Relaxed surfaces of AgAlCdBeS4 (I-4)

Miller indices refer to the conventional cell with roughly a = 5.6 Å, c = 10.2 Å. A slab's termination, or an adsorbate's site, needn't be the most stable one. Unless it was free, the lattice is the bulk crystal's, which may come from another functional.

A (101) slab (6 Ag, 6 Al, 6 Be, 6 Cd and 24 S atoms), relaxed in r2SCAN+rVV10 with the first 20 atoms held:
48
Lattice="6.4735 0 0 -1.6995 10.0413 0 0 0 29.0721" pbc="T T F"
Ag 4.086 1.135 12.091
Ag 0 6.156 12.091
S 3.181 3.433 12.626
S -0.905 8.454 12.626
Cd 0.85 2.674 13.313
Cd 3.237 7.694 13.313
S -0.236 4.796 14.209
S 2.151 9.817 14.209
Al 4.086 4.213 14.536
Al 0 9.233 14.536
S 0.487 0.978 15.178
S 2.874 5.999 15.178
Be 4.936 0.731 15.759
Be 0.85 5.752 15.759
S 4.054 2.622 16.131
S -0.033 7.643 16.131
Ag 1.699 2.27 16.981
Ag 4.086 7.29 16.981
S 0.794 4.568 17.517
S 3.181 9.589 17.517
S 5.517 2.536 7.633
S 1.634 7.283 7.627
Ag 6.128 0.302 7.938
Cd -0.316 6.502 8.778
Cd 3.49 1.808 8.917
S 2.098 3.832 9.229
S 4.629 8.507 9.374
Al 2.409 8.002 9.529
Al 0.028 3.072 9.594
S 5.228 4.811 10.328
S 1.209 9.837 10.263
Be 3.151 4.646 10.854
Be -0.826 9.631 10.874
S -0.009 1.482 11.222
S 2.345 6.538 11.27
Cd 0.885 8.785 18.176
Cd 4.99 3.767 18.261
S 1.462 0.83 19.048
S 3.749 5.905 19.097
Al 5.734 0.403 19.46
Al 1.614 5.19 19.524
Be 2.527 2.219 20.112
S 0.336 7.031 20.053
S 4.575 2.18 20.171
Be 4.79 7.252 20.164
S 1.519 3.65 21.027
Ag 1.973 8.36 21.07
S 4.242 8.931 21.14

A (100) slab (4 Ag, 4 Al, 4 Be, 4 Cd and 16 S atoms), relaxed in r2SCAN+rVV10:
32
Lattice="5.5592 0 0 0 10.2867 0 0 0 25.64" pbc="T T F"
S 3.62 8.808 7.07
S 1.094 1.04 7.57
Cd 0.059 8.772 8.339
Al 2.776 10.228 8.502
Be 0.215 2.017 9.022
Ag 2.794 5.125 9.408
S 4.039 1.376 9.782
S 0.968 3.725 9.933
S 1.749 8.961 10.148
S 4.339 6.675 10.258
Ag 5.513 10.27 11.308
Al 5.527 5.172 11.414
Be 2.839 7.668 11.39
Cd 2.683 2.592 11.561
S 1.546 6.388 12.501
S 3.879 8.965 12.766
S 4.46 3.822 12.874
S 1.234 1.244 13.139
Cd 0.097 7.735 14.079
Al 2.811 0.029 14.226
Be 5.5 2.525 14.25
Ag 2.826 5.127 14.332
S 4 1.532 15.382
S 1.03 3.818 15.492
S 1.811 8.868 15.707
S 4.3 6.52 15.858
Ag 5.545 10.268 16.232
Be 2.564 7.16 16.618
Al 0.003 5.085 17.138
Cd 2.721 3.628 17.301
S 1.686 6.183 18.071
S 4.719 3.665 18.57

A (101) slab (3 Ag, 3 Al, 3 Be, 3 Cd and 12 S atoms), relaxed in r2SCAN+rVV10 with the first 8 atoms held:
24
Lattice="5.5592 0 0 -2.7796 5.8464 0 0 0 28.2215" pbc="T T F"
Ag 2.78 3.203 12.091
S 1.092 1.399 12.626
Cd 0 5.466 13.313
S -1.451 3.574 14.209
Al 0 1.882 14.536
S 4.467 0.019 15.178
Be 2.78 4.144 15.759
S 1.451 2.535 16.131
S 0.8 3.984 7.515
Ag 2.589 5.489 7.792
Cd 2.531 2.694 8.84
S 1.391 0.497 9.306
Al 0.028 4.593 9.555
S -1.024 2.726 10.277
Be 0.018 0.952 10.92
S 1.468 5.194 11.159
Ag 2.769 0.563 17.05
S -1.694 4.597 17.452
Cd 0.052 3.006 18.377
S 4.26 0.957 19.011
Al 2.878 5.045 19.498
Be 2.55 1.335 20.072
S 1.741 3.221 20.17
S -1.114 5.615 20.895

A (110) slab (3 Ag, 3 Al, 3 Be, 3 Cd and 12 S atoms), relaxed in r2SCAN+rVV10 with the first 8 atoms held:
24
Lattice="6.4735 0 0 -1.6995 6.2464 0 0 0 24.6479" pbc="T T F"
S 3.292 2.113 11.131
Be 3.237 0 11.298
Cd -0.85 3.123 11.298
S -0.487 5.638 11.465
S 2.623 5.627 13.01
Al 0 0 13.264
Ag 2.387 3.123 13.264
S 0.033 2.238 13.517
S -0.746 5.155 6.906
S 3.549 2.578 7.475
Cd 2.891 0.141 7.73
Be 5.442 3.424 7.826
S 0.238 2.414 9.101
Ag -1.545 6.04 9.117
Al 2.384 3.138 9.314
S 2.497 5.365 9.635
S -0.746 5.224 15.025
Cd 3.273 0.01 15.271
Be -0.815 3.12 15.282
S 3.603 2.516 15.427
Ag 6.157 0.145 16.805
Al 2.094 3.434 16.755
S 0.128 2.564 17.055
S 2.332 5.424 17.557

A (102) slab (6 Ag, 6 Al, 6 Be, 6 Cd and 24 S atoms), relaxed in r2SCAN+rVV10 with the first 16 atoms held:
48
Lattice="5.5592 0 0 0 15.1471 0 0 0 24.2423" pbc="T T F"
S 4.23 13.21 10.975
S 4.467 1.523 11.149
Al 0 3.493 11.143
Cd 0 7.28 11.143
S 3.872 9.186 11.067
Ag 0 11.066 11.143
Be 0 14.853 11.143
S 4.109 5.2 11.379
S 1.451 3.596 12.863
Ag 2.78 1.453 13.03
Be 2.78 5.239 13.03
S 1.687 7.056 13.037
Al 2.78 9.026 13.03
Cd 2.78 12.813 13.03
S 1.092 14.719 12.955
S 1.329 10.733 13.267
S 4.514 5.566 7.006
S 4.147 2.283 7.066
S 3.854 13.197 7.225
S 3.993 9.199 7.509
Ag 5.126 0.161 7.723
Be 5.193 3.79 7.79
Al 5.232 7.421 7.842
Cd 5.257 11.349 7.943
Cd 2.819 1.74 9.092
Ag 3.037 5.527 9.057
S 1.476 7.598 9.102
S 1.129 3.748 9.216
Be 2.771 9.308 9.24
Al 2.826 13.167 9.186
S 1.746 11.135 9.291
S 1.334 14.834 9.461
S 4.273 9.055 14.738
S 3.956 5.18 14.804
Cd 5.525 3.168 14.879
S 4.443 12.588 14.942
Be 0.03 10.787 15.035
Al 0.03 14.523 14.969
S 4.122 1.133 15.129
Ag 0.242 7 15.179
Be 2.433 1.246 16.225
Al 2.421 5.005 16.371
Cd 2.416 8.869 16.422
Ag 2.399 12.512 16.359
S 1.372 14.787 16.71
S 1.596 3.028 16.866
S 0.876 10.671 16.883
S 1.526 6.691 17.359
